Relaxed structures from a DFT study of the reaction 2 P (top layer) → P2(g) + a dimer vacancy (desorption of a group V dimer) at the two atoms of one dimer (bare P and bare P) on clean Si(001)-2×1, strained by +3.0% in its plane, with its top layer of P

They can include metastable forms and reference structures, such as a clean host or a free molecule. Learned potentials proposed many of the starting structures, and made any amorphous part.

A slab (H32P16Si96), relaxed in r2SCAN+rVV10 with the first 64 atoms held:
144
Lattice="15.836 0 0 0 15.836 0 0 0 22.5" pbc="T T F"
H 1.98 0.826 6
H 5.939 0.826 6
H 9.898 0.826 6
H 13.857 0.826 6
H 1.98 3.134 6
H 5.939 3.134 6
H 9.898 3.134 6
H 13.857 3.134 6
H 1.98 4.785 6
H 5.939 4.785 6
H 9.898 4.785 6
H 13.857 4.785 6
H 1.98 7.093 6
H 5.939 7.093 6
H 9.898 7.093 6
H 13.857 7.093 6
H 1.98 8.743 6
H 5.939 8.743 6
H 9.898 8.743 6
H 13.857 8.743 6
H 1.98 11.052 6
H 5.939 11.052 6
H 9.898 11.052 6
H 13.857 11.052 6
H 1.98 12.703 6
H 5.939 12.703 6
H 9.898 12.703 6
H 13.857 12.703 6
H 1.98 15.011 6
H 5.939 15.011 6
H 9.898 15.011 6
H 13.857 15.011 6
Si 1.98 1.98 6.943
Si 5.939 1.98 6.943
Si 9.898 1.98 6.943
Si 13.857 1.98 6.943
Si 1.98 5.939 6.943
Si 5.939 5.939 6.943
Si 9.898 5.939 6.943
Si 13.857 5.939 6.943
Si 1.98 9.898 6.943
Si 5.939 9.898 6.943
Si 9.898 9.898 6.943
Si 13.857 9.898 6.943
Si 1.98 13.857 6.943
Si 5.939 13.857 6.943
Si 9.898 13.857 6.943
Si 13.857 13.857 6.943
Si 0 1.98 8.273
Si 3.959 1.98 8.273
Si 7.918 1.98 8.273
Si 11.877 1.98 8.273
Si 0 5.939 8.273
Si 3.959 5.939 8.273
Si 7.918 5.939 8.273
Si 11.877 5.939 8.273
Si 0 9.898 8.273
Si 3.959 9.898 8.273
Si 7.918 9.898 8.273
Si 11.877 9.898 8.273
Si 0 13.857 8.273
Si 3.959 13.857 8.273
Si 7.918 13.857 8.273
Si 11.877 13.857 8.273
Si 4.006 0 9.6
Si 7.871 0 9.6
Si 11.924 0 9.6
Si 15.789 0 9.6
Si 4.006 3.959 9.6
Si 7.871 3.959 9.6
Si 11.924 3.959 9.6
Si 15.789 3.959 9.6
Si 4.006 7.918 9.6
Si 7.871 7.918 9.6
Si 11.924 7.918 9.6
Si 15.789 7.918 9.6
Si 4.006 11.877 9.6
Si 7.871 11.877 9.6
Si 11.924 11.877 9.6
Si 15.789 11.877 9.6
Si 1.98 0 10.796
Si 9.898 0 10.796
Si 1.98 3.959 10.796
Si 9.897 3.959 10.796
Si 1.98 7.918 10.796
Si 9.898 7.918 10.796
Si 1.979 11.877 10.796
Si 9.898 11.877 10.796
Si 5.938 0 11.064
Si 13.857 0 11.064
Si 5.938 3.959 11.064
Si 13.857 3.959 11.064
Si 5.939 7.918 11.064
Si 13.857 7.918 11.064
Si 5.939 11.877 11.064
Si 13.857 11.877 11.064
Si 1.979 1.979 12.03
Si 9.898 1.98 12.03
Si 1.979 5.938 12.03
Si 9.898 5.938 12.03
Si 1.98 9.898 12.03
Si 9.898 9.897 12.031
Si 1.979 13.857 12.031
Si 9.898 13.857 12.03
Si 5.938 1.98 12.465
Si 13.857 1.98 12.465
Si 5.939 5.939 12.465
Si 13.856 5.939 12.465
Si 5.938 9.897 12.465
Si 13.857 9.897 12.465
Si 5.939 13.857 12.465
Si 13.857 13.856 12.465
Si 0.233 1.98 13.561
Si 3.726 1.98 13.561
Si 8.15 1.98 13.56
Si 11.645 1.98 13.56
Si 0.232 5.938 13.561
Si 3.727 5.938 13.561
Si 8.151 5.939 13.561
Si 11.644 5.938 13.56
Si 0.233 9.898 13.561
Si 3.726 9.898 13.561
Si 8.15 9.898 13.561
Si 11.645 9.897 13.561
Si 0.232 13.857 13.561
Si 3.727 13.856 13.561
Si 8.15 13.857 13.56
Si 11.645 13.856 13.561
P 0.83 0 14.801
P 3.128 0 14.801
P 8.749 0 14.8
P 11.047 0 14.8
P 0.829 3.959 14.8
P 3.128 3.959 14.801
P 8.75 3.959 14.8
P 11.048 3.959 14.8
P 0.831 7.918 14.8
P 3.129 7.918 14.8
P 8.748 7.917 14.801
P 11.047 7.917 14.8
P 0.83 11.877 14.801
P 3.129 11.876 14.801
P 8.749 11.878 14.8
P 11.047 11.877 14.801

A slab (H32P14Si96), relaxed in r2SCAN+rVV10 with the first 64 atoms held:
142
Lattice="15.836 0 0 0 15.836 0 0 0 22.5" pbc="T T F"
H 1.98 0.826 6
H 5.939 0.826 6
H 9.898 0.826 6
H 13.857 0.826 6
H 1.98 3.134 6
H 5.939 3.134 6
H 9.898 3.134 6
H 13.857 3.134 6
H 1.98 4.785 6
H 5.939 4.785 6
H 9.898 4.785 6
H 13.857 4.785 6
H 1.98 7.093 6
H 5.939 7.093 6
H 9.898 7.093 6
H 13.857 7.093 6
H 1.98 8.743 6
H 5.939 8.743 6
H 9.898 8.743 6
H 13.857 8.743 6
H 1.98 11.052 6
H 5.939 11.052 6
H 9.898 11.052 6
H 13.857 11.052 6
H 1.98 12.703 6
H 5.939 12.703 6
H 9.898 12.703 6
H 13.857 12.703 6
H 1.98 15.011 6
H 5.939 15.011 6
H 9.898 15.011 6
H 13.857 15.011 6
Si 1.98 1.98 6.943
Si 5.939 1.98 6.943
Si 9.898 1.98 6.943
Si 13.857 1.98 6.943
Si 1.98 5.939 6.943
Si 5.939 5.939 6.943
Si 9.898 5.939 6.943
Si 13.857 5.939 6.943
Si 1.98 9.898 6.943
Si 5.939 9.898 6.943
Si 9.898 9.898 6.943
Si 13.857 9.898 6.943
Si 1.98 13.857 6.943
Si 5.939 13.857 6.943
Si 9.898 13.857 6.943
Si 13.857 13.857 6.943
Si 0 1.98 8.273
Si 3.959 1.98 8.273
Si 7.918 1.98 8.273
Si 11.877 1.98 8.273
Si 0 5.939 8.273
Si 3.959 5.939 8.273
Si 7.918 5.939 8.273
Si 11.877 5.939 8.273
Si 0 9.898 8.273
Si 3.959 9.898 8.273
Si 7.918 9.898 8.273
Si 11.877 9.898 8.273
Si 0 13.857 8.273
Si 3.959 13.857 8.273
Si 7.918 13.857 8.273
Si 11.877 13.857 8.273
Si 3.999 0 9.59
Si 7.857 0 9.58
Si 11.938 0 9.579
Si 15.796 0 9.59
Si 3.994 3.949 9.582
Si 15.801 3.949 9.582
Si 7.876 3.964 9.608
Si 11.919 3.964 9.608
Si 4.018 7.918 9.618
Si 7.891 7.918 9.639
Si 11.904 7.918 9.639
Si 15.777 7.918 9.618
Si 3.994 11.887 9.582
Si 7.876 11.872 9.608
Si 11.919 11.872 9.608
Si 15.801 11.887 9.582
Si 9.898 0 10.73
Si 1.98 0 10.79
Si 1.98 3.953 10.787
Si 9.898 4.007 10.834
Si 1.979 7.918 10.798
Si 9.898 11.829 10.834
Si 1.98 11.883 10.787
Si 9.897 7.918 10.909
Si 5.924 0 11.041
Si 13.871 0 11.041
Si 5.915 3.934 11.029
Si 13.88 3.933 11.028
Si 5.915 11.902 11.029
Si 13.88 11.902 11.028
Si 5.958 7.918 11.104
Si 13.836 7.918 11.104
Si 1.98 1.977 12.024
Si 9.898 1.967 11.976
Si 1.979 5.931 12.023
Si 1.98 9.905 12.023
Si 1.98 13.859 12.024
Si 9.898 13.869 11.976
Si 9.896 5.952 12.202
Si 9.897 9.884 12.202
Si 5.928 1.964 12.444
Si 13.867 1.963 12.444
Si 5.906 5.867 12.449
Si 13.889 5.867 12.449
Si 5.906 9.969 12.449
Si 13.889 9.969 12.449
Si 5.928 13.873 12.444
Si 13.867 13.873 12.444
Si 8.152 1.882 13.509
Si 11.644 1.881 13.509
Si 8.152 13.955 13.509
Si 11.643 13.955 13.509
Si 0.234 1.97 13.554
Si 3.725 1.971 13.554
Si 8.04 5.585 13.577
Si 11.755 5.583 13.574
Si 0.241 5.915 13.555
Si 3.717 5.916 13.555
Si 0.242 9.921 13.555
Si 3.718 9.921 13.556
Si 8.04 10.253 13.575
Si 11.755 10.252 13.575
Si 0.234 13.865 13.554
Si 3.725 13.866 13.554
P 0.83 0 14.798
P 3.129 0 14.798
P 8.738 0 14.777
P 11.058 0 14.778
P 8.732 3.743 14.788
P 11.062 3.742 14.788
P 0.831 3.946 14.799
P 3.128 3.946 14.799
P 0.832 7.918 14.783
P 3.127 7.918 14.783
P 0.831 11.89 14.799
P 3.128 11.89 14.799
P 8.732 12.094 14.788
P 11.063 12.094 14.788

A slab (H32P14Si96), relaxed in r2SCAN+rVV10 with the first 64 atoms held:
142
Lattice="15.836 0 0 0 15.836 0 0 0 22.5" pbc="T T F"
H 1.98 0.826 6
H 5.939 0.826 6
H 9.898 0.826 6
H 13.857 0.826 6
H 1.98 3.134 6
H 5.939 3.134 6
H 9.898 3.134 6
H 13.857 3.134 6
H 1.98 4.785 6
H 5.939 4.785 6
H 9.898 4.785 6
H 13.857 4.785 6
H 1.98 7.093 6
H 5.939 7.093 6
H 9.898 7.093 6
H 13.857 7.093 6
H 1.98 8.743 6
H 5.939 8.743 6
H 9.898 8.743 6
H 13.857 8.743 6
H 1.98 11.052 6
H 5.939 11.052 6
H 9.898 11.052 6
H 13.857 11.052 6
H 1.98 12.703 6
H 5.939 12.703 6
H 9.898 12.703 6
H 13.857 12.703 6
H 1.98 15.011 6
H 5.939 15.011 6
H 9.898 15.011 6
H 13.857 15.011 6
Si 1.98 1.98 6.943
Si 5.939 1.98 6.943
Si 9.898 1.98 6.943
Si 13.857 1.98 6.943
Si 1.98 5.939 6.943
Si 5.939 5.939 6.943
Si 9.898 5.939 6.943
Si 13.857 5.939 6.943
Si 1.98 9.898 6.943
Si 5.939 9.898 6.943
Si 9.898 9.898 6.943
Si 13.857 9.898 6.943
Si 1.98 13.857 6.943
Si 5.939 13.857 6.943
Si 9.898 13.857 6.943
Si 13.857 13.857 6.943
Si 0 1.98 8.273
Si 3.959 1.98 8.273
Si 7.918 1.98 8.273
Si 11.877 1.98 8.273
Si 0 5.939 8.273
Si 3.959 5.939 8.273
Si 7.918 5.939 8.273
Si 11.877 5.939 8.273
Si 0 9.898 8.273
Si 3.959 9.898 8.273
Si 7.918 9.898 8.273
Si 11.877 9.898 8.273
Si 0 13.857 8.273
Si 3.959 13.857 8.273
Si 7.918 13.857 8.273
Si 11.877 13.857 8.273
Si 3.997 -0.001 9.587
Si 7.853 -0.001 9.576
Si 11.942 0.001 9.576
Si 15.798 0.001 9.587
Si 3.986 3.95 9.578
Si 15.791 3.949 9.583
Si 7.882 3.965 9.607
Si 11.913 3.967 9.622
Si 4.017 7.919 9.615
Si 7.89 7.912 9.636
Si 11.905 7.924 9.636
Si 15.777 7.917 9.615
Si 4.005 11.888 9.582
Si 7.883 11.869 9.623
Si 11.912 11.871 9.608
Si 15.809 11.886 9.578
Si 9.897 0 10.721
Si 1.979 0 10.788
Si 1.973 3.954 10.786
Si 1.979 7.918 10.795
Si 1.987 11.883 10.785
Si 9.88 4.015 10.872
Si 9.897 7.916 10.903
Si 9.917 11.817 10.878
Si 13.874 0.011 11.037
Si 5.916 3.922 11.016
Si 13.877 3.953 11.039
Si 5.918 11.884 11.039
Si 13.879 11.915 11.014
Si 5.921 15.825 11.037
Si 13.839 7.884 11.096
Si 5.955 7.953 11.096
Si 1.974 1.977 12.021
Si 9.913 1.956 11.978
Si 1.975 5.931 12.02
Si 1.982 9.905 12.02
Si 1.985 13.859 12.021
Si 9.883 13.879 11.979
Si 10.095 5.999 12.252
Si 9.698 9.831 12.254
Si 5.914 1.952 12.437
Si 13.862 1.972 12.439
Si 5.877 5.889 12.411
Si 13.915 9.949 12.41
Si 5.932 13.864 12.439
Si 13.881 13.884 12.437
Si 13.816 5.862 12.484
Si 5.978 9.975 12.484
Si 8.105 5.346 13.248
Si 11.685 10.49 13.246
Si 8.139 1.816 13.493
Si 11.648 1.919 13.516
Si 0.213 5.917 13.524
Si 3.745 9.92 13.524
Si 8.146 13.917 13.516
Si 11.655 14.019 13.494
Si 0.229 1.975 13.552
Si 3.716 1.967 13.556
Si 3.706 5.91 13.564
Si 0.251 9.926 13.563
Si 0.242 13.869 13.555
Si 3.73 13.861 13.552
Si 11.794 5.924 13.899
Si 7.998 9.909 13.902
P 8.769 3.75 14.656
P 11.024 12.086 14.657
P 0.829 0.003 14.797
P 11.059 0.027 14.787
P 11.065 3.781 14.783
P 3.12 3.941 14.805
P 0.823 3.952 14.781
P 0.831 7.912 14.768
P 3.127 7.924 14.769
P 0.838 11.896 14.804
P 3.135 11.884 14.78
P 8.729 12.054 14.781
P 3.128 15.833 14.797
P 8.735 15.81 14.787
